Relaxed point defects in Y3AgN (Pnma)

Each is one defect in a periodic cell, named by the atoms that it adds and removes. Nearby atoms may have rearranged, and its site needn't be the most stable one. Unless it was free, the lattice is the bulk crystal's, which may come from another functional.

One N vacancy (Ag12N11Y36), relaxed in r2SCAN:
59
Lattice="-6.8147 0 6.739 0 -9.4288 6.739 6.8147 9.4288 6.739" pbc="T T T"
Ag 0.093 -2.366 3.302
N -3.407 0 3.369
N 3.407 4.714 3.369
Ag -0.077 2.35 3.463
Y 1.64 0.406 4.995
Y 1.637 4.312 4.98
Y -1.76 0.391 5.149
Y -0.019 -2.359 6.176
N -0.001 -4.709 6.748
N 0.005 -0.002 6.745
Ag 3.322 2.359 6.659
N 0 4.714 6.739
Ag -3.319 -2.359 6.811
Ag 3.485 7.075 6.807
Y 0.037 2.358 7.303
Y 0.015 -6.988 7.351
Y 1.765 5.128 8.346
Y -5.042 -4.314 8.358
Y 1.776 -4.287 8.362
Y -4.983 -0.453 8.406
Y 1.776 -0.415 8.351
Y -1.641 -4.263 8.504
Y -1.61 -0.407 8.513
Y 5.167 5.136 8.493
Y 5.132 8.954 8.568
Y -3.327 -7.058 9.531
Y -3.39 2.359 9.544
Y 3.422 2.366 9.52
N -3.405 -4.713 10.111
Ag 0.093 -2.352 10.05
N -3.411 -0.006 10.11
N 3.411 0.006 10.107
N 3.405 4.713 10.106
Ag -0.093 2.352 10.167
Y -3.422 -2.366 10.697
Y 3.39 -2.359 10.673
Y 3.327 7.058 10.686
Y -5.132 -8.954 11.649
Y -5.167 -5.136 11.724
Y 1.61 0.407 11.704
Y 1.641 4.263 11.713
Y 4.983 0.453 11.811
Y -1.765 -5.128 11.871
Y -1.776 0.415 11.866
Y -1.776 4.287 11.855
Y 5.042 4.314 11.859
Y -0.037 -2.358 12.914
Y -0.015 6.988 12.866
Ag -3.485 -7.075 13.41
Ag 3.319 2.359 13.405
N -0.005 0.002 13.472
N 0.001 4.709 13.469
Ag -3.322 -2.359 13.558
Y 0.019 2.359 14.041
Y 1.76 -0.391 15.068
Y -1.637 -4.312 15.237
Y -1.64 -0.406 15.222
Ag 0.077 -2.35 16.754
Ag -0.093 2.366 16.915
